Relaxed crystal structures

Rb2KScF6 (P21/c), relaxed in r2SCAN:
{"group": "P2_1/c", "cell": {"a": 6.342, "b": 6.39, "c": 10.991, "beta": 125.09}, "sites": [["Rb", "4e", 0.2564, 0.0319, 0.7501], ["K", "2a", 0, 0, 0], ["Sc", "2d", 0.5, 0, 0.5], ["F", "4e", 0.2165, 0.019, 0.2806], ["F", "4e", 0.2766, 0.685, 0.0312], ["F", "4e", 0.3552, 0.2447, 0.0366]]}

Cs2RbBiF6 (P21/c), relaxed in r2SCAN:
{"group": "P2_1/c", "cell": {"a": 6.864, "b": 6.978, "c": 11.905, "beta": 125.2}, "sites": [["Cs", "4e", 0.2604, 0.0374, 0.7498], ["Rb", "2a", 0, 0, 0], ["Bi", "2d", 0.5, 0, 0.5], ["F", "4e", 0.1948, 0.0299, 0.2748], ["F", "4e", 0.2757, 0.6903, 0.0382], ["F", "4e", 0.361, 0.2394, 0.0476]]}

RbIF6 (Fm-3m), relaxed in r2SCAN:
{"group": "Fm-3m", "cell": {"a": 9.611}, "sites": [["Rb", "4b", 0.5, 0.5, 0.5], ["I", "4a", 0, 0, 0], ["F", "24e", 0.2076, 0, 0]]}
